Relaxed structures: amorphous SiO2/HfO2 with an oxide layer of 50% Ac and 50% Ce

Each slab has the added oxide between SiO2 below and HfO2 above. Learned potentials melted, quenched and relaxed it. DFT then relaxed only its middle, for up to 12 steps.

A slab (Ac4Ce4Hf24O110Si24), relaxed in r2SCAN:
166
Lattice="10.5 0 0 0 10.5 0 0 0 30" pbc="T T F"
O 3.003 5.303 5.382
O 2.218 7.992 5.416
O 0.328 6.162 5.615
O 0.389 10.054 5.652
O 3.007 0.001 5.945
O 3.948 2.685 5.936
Si 1.937 6.441 5.92
O 8.006 0.011 6.073
O 9.13 8.247 6.141
Si 4.059 4.326 6.228
O 5.602 4.932 6.162
Si 1.809 9.397 6.178
O 8.254 5.712 6.38
Si 9.46 9.825 6.436
Si 9.542 6.713 6.493
Si 3.913 1.186 6.655
O 5.473 0.71 6.811
Si 6.841 5.403 7.16
Si 6.946 0.243 7.317
O 2.064 6.485 7.545
O 3.537 4.511 7.709
O 1.465 8.93 7.74
O 9.767 10.467 7.926
O 6.519 6.773 7.983
O 10.076 6.903 8.02
O 3.166 1.264 8.1
O 7.048 4.171 8.215
O 6.835 9.361 8.187
O 7.665 1.368 8.268
Si 1.074 7.456 8.381
Si 9.141 1.09 8.942
Si 6.793 7.977 9.042
O 10.055 2.446 9.178
O 5.421 2.171 9.363
Si 3.701 4.554 9.356
Si 3.819 1.796 9.504
Si 6.393 3.499 9.516
O 8.151 7.305 9.732
O 3.054 3.168 9.893
O 5.249 4.625 9.898
O 1.17 7.555 9.973
O 2.925 5.721 10.129
O 8.945 0.247 10.317
O 7.723 3.27 10.458
O 6.161 8.308 10.517
O 3.606 0.734 10.699
Si 9.361 3.127 10.651
Si 2.104 6.766 11.01
Si 7.559 7.631 11.2
O 10.022 4.475 11.283
O 3.071 7.821 11.732
Si 9.033 0.492 11.916
O 9.583 2.086 11.897
O 8.692 8.469 11.942
O 1.215 6.183 12.238
O 6.962 6.509 12.216
Si 3.33 0.988 12.28
O 7.668 0.49 12.72
O 1.995 1.671 12.697
Si 0.029 5.139 12.707
O 4.63 1.784 12.935
O 10.193 10.297 12.854
O 3.576 10.044 13.049
Si 3.54 8.429 13.133
O 5.108 8.051 13.325
O 4.309 4.398 13.519
O 9.408 5.998 13.528
Si 6.424 7.114 13.61
O 0.698 4.234 13.877
Ce 9.66 8.318 13.866
Si 4.689 2.976 14.07
O 7.416 8.265 14.214
Ac 0.33 1.745 14.331
Ac 6.059 10.426 14.253
O 2.747 7.957 14.44
O 6.133 6.071 14.768
O 6.064 2.608 14.854
Ac 2.872 5.448 15.036
O 3.477 2.707 15.229
O 0.473 6.982 15.493
O 10.098 9.593 15.641
O 9.201 3.206 15.708
O 1.914 0.716 15.951
Ce 9.714 5.379 15.965
O 7.624 0.368 16.155
O 4.497 0.459 16.326
Si 3.263 1.506 16.337
Ce 7.414 2.518 16.645
Hf 6.397 6.79 16.616
O 8.332 7.509 16.556
O 5.315 8.482 16.729
Ac 1.795 8.861 16.682
O 1.266 4.827 16.875
O 7.588 4.925 17.041
O 4.641 5.633 16.997
Hf 8.726 9.473 17.189
O 3.166 2.142 17.814
Hf 5.205 9.986 18.093
O 9.668 0.504 18.349
O 6.165 1.321 18.405
O 10.142 8.492 18.489
O 7.109 9.224 18.526
O 8.373 2.95 18.624
O 3.146 9.704 18.648
O 9.841 5.678 18.712
O 2.774 6.851 18.665
Hf 1.416 5.114 18.825
O 6.481 6.578 18.763
Hf 4.597 5.496 18.97
Hf 7.874 4.97 19.12
O 0.83 3.315 19.431
O 5.968 4.032 19.412
O 3.159 4.249 19.522
Ce 2.819 2.085 19.872
Hf 10.078 10.091 20.02
Hf 6.594 2.242 20.131
Hf 10.023 7.251 20.146
O 5.025 9.075 20.059
Hf 9.677 2.569 20.203
Hf 6.759 8.061 20.21
Hf 3.091 8.193 20.168
O 1.125 8.792 20.47
O 8.169 6.401 20.637
O 8.614 8.847 20.597
O 8.328 1.047 20.673
O 0.889 1.074 20.666
O 4.763 1.407 20.666
O 1.126 6.142 20.655
O 4.611 6.621 20.654
O 8.242 3.791 20.811
O 2.956 2.343 22.331
O 6.453 2.344 22.328
O 9.954 2.345 22.328
O 2.956 7.591 22.315
O 6.46 7.594 22.314
O 9.963 7.591 22.312
O 2.959 5.061 22.514
O 6.458 5.064 22.506
O 9.958 5.064 22.512
O 2.958 10.316 22.519
O 6.456 10.318 22.522
O 9.959 10.318 22.516
Hf 1.208 0.932 22.81
Hf 4.707 0.933 22.814
Hf 8.208 0.933 22.811
Hf 1.209 6.178 22.794
Hf 4.708 6.18 22.793
Hf 8.208 6.182 22.793
Hf 2.958 3.596 23.913
Hf 6.457 3.599 23.908
Hf 9.956 3.597 23.91
Hf 2.957 8.84 23.902
Hf 6.458 8.842 23.904
Hf 9.96 8.84 23.9
O 1.203 2.298 24.285
O 4.709 2.301 24.288
O 8.206 2.303 24.284
O 1.208 4.741 24.328
O 4.709 4.745 24.328
O 8.205 4.747 24.326
O 1.208 7.543 24.27
O 4.711 7.548 24.266
O 8.21 7.549 24.266
O 1.208 9.985 24.332
O 4.704 9.988 24.337
O 8.211 9.989 24.332

A slab (Ac4Ce4Hf24O110Si24), relaxed in r2SCAN:
166
Lattice="10.5 0 0 0 10.5 0 0 0 30" pbc="T T F"
O 7.656 1.917 5.532
O 2.867 2.865 5.496
O 5.545 3.432 5.463
O 0.218 3.483 5.458
O 0.972 0.906 5.594
O 0.403 8.743 5.652
O 8.999 10.304 5.651
O 10.279 6.094 5.769
O 8.203 4.44 5.867
Si 1.363 2.436 5.985
Si 7.058 3.302 6.079
Si 9.795 4.607 6.218
O 2.228 7.192 6.181
Si 0.024 10.211 6.173
Si 4.264 2.882 6.342
Si 7.805 0.562 6.396
Si 0.621 7.326 6.392
O 6.435 10.212 6.392
O 4.045 9.175 6.641
O 4.459 1.349 6.871
Si 3.308 7.849 7.19
Si 5.028 10.358 7.174
O 4.31 6.599 7.48
O 1.403 2.57 7.606
O 4.238 3.925 7.6
O 6.815 3.069 7.65
O 10.083 4.404 7.83
O 0.079 10.281 7.81
O 8.265 0.832 7.941
O 2.075 5.135 8.011
O 0.199 7.421 7.976
Si 3.682 5.298 8.233
Si 1.043 3.939 8.406
O 2.537 8.238 8.579
O 5.268 10.115 8.754
Si 9.358 0.05 8.863
Si 6.324 3.005 9.234
Si 1.137 7.901 9.22
O 8.608 9.216 9.347
O 4.813 2.358 9.521
O 6.22 4.593 9.6
O 2.385 0.922 9.68
O 3.827 5.634 9.838
O 7.385 6.946 9.766
O 10.123 0.927 10.028
O 1.107 3.709 10
O 0.668 9.189 10.027
O 7.305 2.285 10.295
Si 5.083 9.586 10.293
Si 1.092 0.22 10.425
Si 3.712 1.579 10.418
Si 7.277 5.479 10.448
O 4.177 8.265 10.41
O 1.669 6.943 10.463
Si 7.857 8.325 10.467
O 8.661 4.686 10.615
Si 3.351 6.911 10.752
O 6.54 9.22 10.912
O 4.486 0.34 11.134
O 3.09 2.678 11.486
Si 1.582 3.432 11.548
O 8.648 8.086 11.805
Ce 8.691 2.879 11.92
O 1.46 0.104 11.953
O 6.618 5.652 11.973
O 0.424 2.562 12.252
O 3.574 6.655 12.309
O 1.907 4.711 12.441
Ac 0.242 6.931 12.806
O 8.71 1.125 13.007
Ce 4.195 4.73 13.04
O 9.056 5.251 13.126
Si 7.483 5.41 13.396
Ac 7.333 9.544 13.693
Ce 0.403 0.431 13.783
O 6.93 3.935 13.85
O 10.033 9.14 13.777
O 4.981 9.153 13.795
O 7.117 6.783 14.266
O 2.259 9.651 14.426
Si 3.86 9.739 14.747
O 4.18 4.482 14.857
O 0.542 6.512 15.137
O 4.262 0.796 15.168
O 9.864 3.22 15.702
O 7.253 0.528 15.858
Si 7.478 6.981 15.899
O 10.191 0.275 15.957
O 8.343 8.364 16.012
O 8.221 5.587 16.207
Ac 7.301 3.055 16.325
O 3.881 9.061 16.314
Hf 10.279 5.163 16.41
Ac 1.222 8.481 16.53
O 6.105 7.245 16.662
O 1.626 4.248 16.956
Hf 4.212 0.663 17.131
Hf 8.542 10.187 17.075
Ce 0.523 2.109 17.18
O 2.302 0.847 17.316
O 5.308 2.206 17.827
O 10.472 6.609 17.829
O 2.84 7.042 17.831
O 8.725 1.596 17.903
Hf 4.705 7.752 17.925
O 9.445 4.134 18.209
Hf 2.877 5.022 18.305
O 10.378 9.675 18.261
O 5.066 9.78 18.406
O 4.889 5.659 18.475
O 7.837 9.472 19.045
O 0.481 2.225 19.333
O 3.129 3.156 19.305
Hf 9.801 5.853 19.538
O 7.889 6.276 19.517
O 7.007 3.765 19.613
Hf 8.712 2.551 19.715
O 1.509 5.155 19.726
Hf 5.327 2.57 19.89
O 6.989 1.26 20.044
O 5.377 7.789 20.021
Hf 9.601 9.494 19.991
Hf 6.115 5.762 20.104
Hf 6.07 9.93 20.135
Hf 1.51 3.304 20.497
O 9.911 7.665 20.648
O 4.579 0.769 20.651
O 9.519 0.838 20.725
O 9.841 4.097 20.727
O 4.752 4.334 20.773
O 0.64 2.541 22.302
O 5.889 2.54 22.3
O 0.641 6.042 22.303
O 5.891 6.042 22.303
O 0.641 9.54 22.302
O 5.891 9.54 22.303
O 3.362 2.539 22.497
O 8.612 2.538 22.496
O 3.362 6.037 22.497
O 8.613 6.037 22.498
O 3.363 9.536 22.498
O 8.612 9.538 22.498
Hf 4.476 0.788 22.785
Hf 9.726 0.788 22.785
Hf 4.476 4.287 22.785
Hf 9.728 4.287 22.786
Hf 4.477 7.787 22.787
Hf 9.727 7.789 22.786
Hf 1.89 2.536 23.886
Hf 7.139 2.536 23.886
Hf 1.89 6.036 23.888
Hf 7.141 6.036 23.887
Hf 1.891 9.535 23.887
Hf 7.14 9.536 23.886
O 0.595 0.79 24.259
O 3.036 0.786 24.308
O 5.844 0.791 24.258
O 8.286 0.786 24.308
O 0.594 4.29 24.26
O 3.036 4.286 24.311
O 5.845 4.29 24.258
O 8.286 4.286 24.31
O 0.594 7.792 24.262
O 3.035 7.784 24.31
O 5.844 7.79 24.261
O 8.285 7.786 24.31

A slab (Ac4Ce4Hf24O110Si24), relaxed in r2SCAN:
166
Lattice="10.5 0 0 0 10.5 0 0 0 30" pbc="T T F"
O 1.528 5.65 5.404
O 10.086 7.745 5.504
O 4.692 8.739 5.545
O 2.357 2.89 5.606
O 7.409 8.107 5.592
O 2.846 0.21 5.653
O 0.362 1.265 5.679
O 3.949 4.829 6.029
O 2.122 8.178 6.024
Si 0.961 7.053 6.086
O 8.904 10.155 6.073
Si 1.901 1.433 6.168
Si 2.369 4.428 6.159
Si 8.849 8.543 6.225
O 8.444 2.309 6.305
O 6.804 4.389 6.318
Si 3.306 9.261 6.252
Si 5.981 8.136 6.355
Si 9.491 1.085 6.525
Si 5.364 5.053 6.799
O 5.612 6.641 6.839
Si 8.04 3.655 7.128
O 9.398 4.539 7.38
O 1.598 4.3 7.615
O 0.579 6.617 7.603
O 6.166 9.104 7.663
O 1.927 1.31 7.8
O 8.875 8.168 7.799
O 3.611 9.394 7.851
O 9.86 1.13 8.112
Si 0.256 5.11 8.118
O 5.057 4.369 8.23
O 7.438 3.297 8.605
Si 4.966 9.235 8.742
Si 0.757 1.27 8.917
O 7.307 6.056 9.05
Si 6.46 4.525 9.201
Si 8.234 7.48 9.171
O 0.086 4.973 9.692
O 5.516 10.47 9.652
O 4.691 8.009 9.796
O 0.847 10.397 9.803
O 0.892 2.514 9.927
O 7.491 8.693 10.008
O 9.443 7.191 10.234
O 5.991 4.276 10.709
Si 6.655 9.941 10.686
Si 10.478 6.049 10.883
O 1.441 6.691 11.124
O 7.575 0.621 11.236
Si 4.994 7.84 11.39
Si 0.843 10.229 11.411
Si 0.763 2.478 11.547
O 6.027 6.644 11.73
O 9.64 2.27 11.845
O 1.763 9.079 11.942
O 5.829 9.167 11.88
O 1.433 1.086 12.044
O 9.806 10.065 11.989
Si 8.832 0.885 12.25
Si 5.939 5.013 12.182
O 3.688 7.451 12.234
O 1.548 3.629 12.331
O 9.844 5.608 12.252
Si 2.05 7.556 12.349
O 7.324 4.879 12.938
Ac 8.307 7.351 12.918
O 4.687 4.775 13.135
O 8.38 1.049 13.752
Si 1.937 3.367 13.946
O 1.66 7.248 13.854
O 3.078 2.291 14.31
Ac 8.857 3.692 14.403
O 0.563 2.7 14.533
O 2.233 4.785 14.667
Ce 3.979 6.423 14.701
O 4.68 8.454 14.748
O 8.904 6.16 14.897
O 7.861 8.686 14.901
O 5.338 0.548 15.396
O 5.871 5.756 15.747
Ac 4.929 2.98 15.768
Ce 7.714 0.285 15.854
O 7.394 2.392 15.903
Si 4.769 9.598 15.897
Ce 0.777 6.238 15.994
Ac 1.558 1.09 16.152
O 2.768 6.658 16.393
Ce 7.563 7.047 16.385
O 10.043 4.45 16.624
O 3.316 9.757 16.641
O 9.825 10.408 16.584
O 6.097 9.151 16.818
O 9.831 7.625 16.88
O 2.792 3.061 17.11
Hf 9.904 9.133 18.212
O 5.312 2.619 18.284
O 7.938 5.503 18.431
O 7.955 8.13 18.42
O 7.906 0.137 18.462
O 1.344 0.24 18.471
O 1.16 5.53 18.454
O 1.244 8.229 18.46
Hf 9.828 4.363 18.588
O 4.606 8.001 18.582
O 4.657 0.076 18.716
O 4.601 5.096 18.734
Hf 2.731 4.125 18.765
Hf 2.976 9.306 18.811
Hf 6.263 9.285 18.928
O 8.383 2.985 18.988
O 0.712 3.015 19.121
Hf 6.487 4.024 19.092
Hf 8.052 1.328 20.079
Hf 1.275 1.372 20.112
Hf 4.735 1.533 20.052
O 3.03 2.627 20.078
Hf 4.568 6.664 20.097
Hf 8.117 6.831 20.095
Hf 1.127 6.871 20.069
O 9.837 7.986 20.107
O 9.823 5.416 20.448
O 2.868 7.91 20.357
O 6.361 7.87 20.394
O 9.895 0.509 20.481
O 2.893 0.108 20.558
O 6.404 0.114 20.578
O 6.401 2.662 20.559
O 2.776 5.405 20.554
O 6.41 5.389 20.595
O 1.124 1.322 22.222
O 4.625 1.321 22.224
O 8.127 1.323 22.223
O 1.127 6.57 22.222
O 4.626 6.571 22.219
O 8.126 6.573 22.221
O 1.13 4.045 22.418
O 4.628 4.044 22.419
O 8.128 4.046 22.417
O 1.132 9.296 22.42
O 4.628 9.294 22.419
O 8.128 9.296 22.418
Hf 2.879 5.159 22.706
Hf 6.378 5.16 22.705
Hf 9.879 5.159 22.704
Hf 2.881 10.409 22.709
Hf 6.378 10.41 22.708
Hf 9.88 10.409 22.706
Hf 1.129 2.573 23.807
Hf 4.628 2.574 23.808
Hf 8.129 2.574 23.807
Hf 1.129 7.823 23.806
Hf 4.628 7.821 23.806
Hf 8.127 7.823 23.806
O 2.876 1.281 24.178
O 6.378 1.281 24.178
O 9.879 1.277 24.179
O 2.879 3.722 24.236
O 6.379 3.721 24.233
O 9.879 3.719 24.229
O 2.88 6.53 24.176
O 6.376 6.53 24.176
O 9.877 6.527 24.176
O 2.879 8.971 24.238
O 6.378 8.97 24.234
O 9.879 8.967 24.229

A slab (Ac4Ce4Hf24O110Si24), relaxed in r2SCAN:
166
Lattice="10.5 0 0 0 10.5 0 0 0 30" pbc="T T F"
O 2.196 9.582 5.356
O 3.457 1.497 5.495
O 4.907 9.695 5.514
O 2.229 6.995 5.641
O 3.56 4.339 5.738
O 10.252 8.343 5.871
Si 3.481 10.419 5.926
Si 1.383 8.343 6.075
O 7.583 8.795 6.126
Si 3.714 2.834 6.425
Si 2.72 5.62 6.405
O 10.402 2.577 6.636
Si 6.082 9.27 6.591
O 9.355 0.16 6.711
O 1.267 4.969 6.726
Si 9.071 9.065 6.782
O 5.261 2.635 6.945
O 6.335 0.138 7.406
Si 0.986 3.529 7.4
Si 9.438 1.567 7.492
O 2.467 2.821 7.522
O 5.471 8.047 7.455
O 7.912 2.169 7.645
O 3.37 10.364 7.567
O 3.667 6.087 7.651
O 1.453 8.596 7.681
Si 6.341 1.71 7.761
O 9.073 8.654 8.371
Si 4.519 7.212 8.464
Si 2.511 9.425 8.585
O 0.241 3.894 8.773
O 10.253 1.353 8.886
O 9.43 6.233 9.111
O 3.45 8.221 9.175
O 5.999 1.883 9.303
O 5.381 6.467 9.546
Si 9.042 7.703 9.651
O 1.765 10.222 9.77
Si 10.14 4.916 9.87
Si 0.597 0.863 10.186
O 7.547 7.775 10.313
O 8.892 4.179 10.642
Si 5.324 1.373 10.668
O 10.155 8.167 10.71
O 4.775 10.396 10.702
O 1.434 2.117 10.755
Si 6.237 6.977 10.807
O 4.131 2.459 10.935
O 0.759 5.191 11.033
O 10.217 0.136 11.346
O 6.668 5.526 11.419
O 6.487 1.583 11.815
Si 2.743 2.282 11.773
Si 8.096 4.874 11.848
O 5.259 7.553 11.946
Si 10.17 9.133 12.032
Ac 3.253 9.258 12.094
O 2.622 3.802 12.394
O 8.968 6.092 12.444
Si 1.285 4.751 12.543
O 2.77 1.056 12.792
O 7.5 3.83 12.916
O 8.798 8.732 12.854
O 0.944 8.866 12.956
Si 7.231 2.219 13.051
O 1.952 6.055 13.302
O 8.616 1.529 13.4
O 0.227 3.91 13.447
Ac 5.002 5.737 13.594
Si 8.678 7.263 13.567
O 6.249 2.254 14.347
O 7.257 6.814 14.258
O 3.504 8.323 14.441
O 9.814 7.129 14.72
Ce 10.104 2.183 14.786
Ce 1.728 7.249 15.107
O 3.716 5.858 15.587
Si 6.815 2.902 15.725
O 8.37 3.36 15.659
O 9.685 0.446 15.957
O 5.976 4.292 16.057
Ac 8.441 5.959 16.421
Ac 4.706 9.463 16.351
O 7.087 9.216 16.483
O 0.721 2.844 16.595
O 0.573 5.575 16.619
O 3.148 0.818 16.663
O 6.544 1.785 16.844
O 2.781 7.973 17.119
Hf 4.557 5.256 17.234
Hf 8.73 9.782 17.196
Si 1.161 4.244 17.258
O 9.745 8.05 17.412
O 2.772 4.161 17.456
O 5.99 6.681 17.487
Ce 2.928 1.895 18.242
O 4.819 0.781 18.776
O 8.504 0.805 18.774
O 4.926 3.693 18.78
O 0.623 3.927 18.838
O 0.98 1.152 18.989
Ce 6.511 2.137 18.971
O 8.279 3.557 19.035
O 8.284 6.311 18.979
O 4.75 8.735 18.991
Hf 2.823 7.802 19.073
O 8.071 8.83 19.152
O 1.097 8.986 19.161
O 4.035 6.109 19.251
Hf 6.476 7.509 19.278
Hf 9.882 2.23 19.407
Hf 10.007 7.568 19.41
O 1.339 6.464 19.486
Hf 4.697 10.146 20.538
O 2.985 0.804 20.565
Hf 4.727 4.695 20.559
Hf 1.006 4.867 20.636
Hf 8.135 4.928 20.557
O 6.353 6.023 20.619
Hf 1.209 10.326 20.613
O 6.483 0.768 20.733
Hf 8.185 10.161 20.663
O 9.871 0.881 20.939
O 9.83 6.042 20.896
O 6.406 3.541 21.046
O 2.853 3.944 20.987
O 2.965 8.762 21.005
O 9.937 3.507 21.065
O 6.379 8.754 21.068
O 9.859 8.802 21.06
O 1.148 4.717 22.727
O 4.647 4.716 22.728
O 8.149 4.718 22.727
O 1.147 9.965 22.709
O 4.644 9.964 22.709
O 8.146 9.965 22.711
O 1.149 2.194 22.918
O 4.652 2.191 22.917
O 8.151 2.194 22.919
O 1.148 7.439 22.91
O 4.649 7.439 22.912
O 8.148 7.439 22.911
Hf 2.901 3.308 23.213
Hf 6.4 3.308 23.214
Hf 9.899 3.309 23.213
Hf 2.899 8.556 23.194
Hf 6.399 8.556 23.193
Hf 9.899 8.555 23.194
Hf 1.15 0.719 24.297
Hf 4.65 0.717 24.297
Hf 8.15 0.719 24.298
Hf 1.148 5.975 24.307
Hf 4.648 5.976 24.308
Hf 8.148 5.976 24.308
O 2.9 1.869 24.733
O 6.402 1.868 24.736
O 9.9 1.868 24.735
O 2.897 4.684 24.682
O 6.398 4.684 24.682
O 9.897 4.684 24.683
O 2.897 7.125 24.727
O 6.398 7.126 24.729
O 9.898 7.125 24.729
O 2.9 9.931 24.662
O 6.397 9.93 24.66
O 9.902 9.928 24.662

A slab (Ac4Ce4Hf24O110Si24), relaxed in r2SCAN:
166
Lattice="10.5 0 0 0 10.5 0 0 0 30" pbc="T T F"
O 2.8 1.732 5.294
O 3.78 4.45 5.387
O 2.109 9.531 5.527
O 5.702 6.305 5.642
O 2.849 6.98 5.719
Si 4.111 5.93 6.038
Si 3.501 2.99 6.076
O 8.087 7.658 6.113
Si 2.239 0.499 6.225
O 0.204 7.961 6.425
Si 1.842 8.138 6.368
O 8.111 5.045 6.515
Si 7.133 6.383 6.514
O 4.866 2.257 6.566
O 9.102 10.183 6.63
O 0.777 1.049 6.652
O 8.94 2.442 6.939
Si 9.228 8.556 6.882
Si 9.775 1.052 7.239
O 2.535 3.349 7.341
O 3.264 0.193 7.506
Si 8.142 3.76 7.54
O 4.159 5.885 7.662
O 6.579 3.515 7.818
O 2.259 8.384 7.937
Si 5.511 2.351 8.041
O 6.653 6.576 8.057
O 4.837 8.443 8.071
Si 3.508 9.333 8.4
Si 5.133 6.892 8.505
O 8.918 8.432 8.473
O 6.283 1.079 8.687
O 9.939 0.973 8.859
Si 2.794 3.078 8.91
O 4.367 2.756 9.11
O 8.663 4.085 9.051
O 1.865 1.746 9.42
O 2.279 4.254 9.861
Si 9.268 9.154 9.915
O 3.566 9.664 9.941
Si 0.592 0.876 9.99
O 5.104 6.773 10.104
O 0.333 9.73 10.128
Si 6.931 0.87 10.179
O 8.049 10.217 10.194
Si 8.067 3.829 10.56
O 7.555 2.271 10.691
O 6.699 4.738 10.714
O 9.118 8.047 11.066
O 5.691 0.442 11.155
Si 5.507 5.67 11.234
Si 4.235 10.195 11.301
Si 2.524 4.498 11.445
O 0.164 1.457 11.45
O 4.03 5.069 11.57
O 9.211 4.073 11.678
O 3.131 0.769 11.779
O 1.463 5.57 11.999
O 2.526 3.19 12.381
O 4.479 9.02 12.351
O 8.329 6.217 12.646
Si 8.627 7.784 12.592
O 5.748 6.401 12.693
Si 10.442 1.121 13.029
Si 2.786 1.735 13.004
Hf 10.097 5.375 12.978
O 7.62 8.803 13.204
O 1.862 8.867 13.239
Ce 3.204 7.259 13.252
O 10.085 10.076 13.291
O 5.988 3.841 13.374
O 10.045 7.597 13.528
O 1.39 1.381 13.788
O 9.365 1.969 13.824
Si 5.714 5.317 13.976
Si 0.458 8.902 13.988
O 3.934 1.495 14.124
Ac 5.91 9.859 14.25
Ce 7.674 3.229 14.515
O 4.209 5.478 14.492
O 1.797 6.341 14.543
O 9.72 4.506 14.648
O 4.095 8.267 15.022
O 6.834 5.469 15.112
O 6.881 1.343 15.315
O 2.25 3.407 15.646
O 0.587 9.083 15.596
Hf 2.671 5.321 15.951
Hf 3.447 1.751 16.061
Ac 10.464 2.766 16.372
O 4.701 0.18 16.628
O 6.474 8.037 16.631
O 7.902 3.393 16.666
O 4.812 2.877 16.807
Ce 4.56 8.395 17.129
O 1.881 1.059 17.225
O 1.144 5.756 17.181
O 4.12 6.093 17.225
O 9.636 0.593 17.392
Ce 6.387 1.633 17.435
Ac 7.639 5.942 17.355
Hf 0.811 9.809 17.405
O 2.488 8.988 18.397
O 10.271 3.788 18.578
O 2.921 4.044 18.716
O 10.041 9.014 18.795
O 6.904 10.08 18.751
O 6.244 4.678 18.871
Hf 1.199 5.203 19.08
Hf 4.362 5.453 19.145
Hf 8.933 0.267 19.238
O 5.027 7.486 19.337
O 5.249 1.935 19.49
O 7.981 2.072 19.536
O 7.812 7.383 19.723
O 10.322 6.283 19.933
O 2.699 6.43 19.945
O 0 1.244 20.047
Ac 2.924 2.155 20.194
Hf 6.459 8.748 20.189
Hf 2.904 8.371 20.322
Hf 9.781 3.068 20.385
Hf 6.415 3.31 20.368
Hf 9.679 7.963 20.472
O 1.104 3.92 20.858
O 4.642 4.234 20.901
O 1.14 9.071 20.917
O 4.536 9.506 20.889
O 8.28 9.624 20.919
O 8.171 4.193 20.965
O 2.884 2.929 22.549
O 2.885 8.178 22.55
O 9.883 8.18 22.549
O 6.384 2.928 22.551
O 9.884 2.93 22.552
O 6.384 8.178 22.55
O 2.884 0.205 22.745
O 6.385 0.206 22.747
O 9.884 0.206 22.746
O 2.884 5.456 22.747
O 6.386 5.455 22.747
O 9.886 5.457 22.743
Hf 1.134 4.343 23.035
Hf 4.634 4.343 23.035
Hf 8.135 4.343 23.034
Hf 1.133 9.593 23.032
Hf 4.635 9.593 23.034
Hf 8.133 9.594 23.034
Hf 2.885 1.679 24.133
Hf 6.384 1.68 24.135
Hf 9.885 1.679 24.135
Hf 2.885 6.929 24.134
Hf 6.386 6.928 24.134
Hf 9.885 6.928 24.133
O 1.137 2.973 24.507
O 4.63 2.974 24.508
O 8.131 2.975 24.509
O 1.133 8.224 24.505
O 4.634 8.223 24.507
O 8.133 8.223 24.507
O 1.133 0.532 24.557
O 4.634 0.533 24.558
O 8.135 0.534 24.559
O 1.133 5.783 24.559
O 4.635 5.783 24.559
O 8.137 5.782 24.559
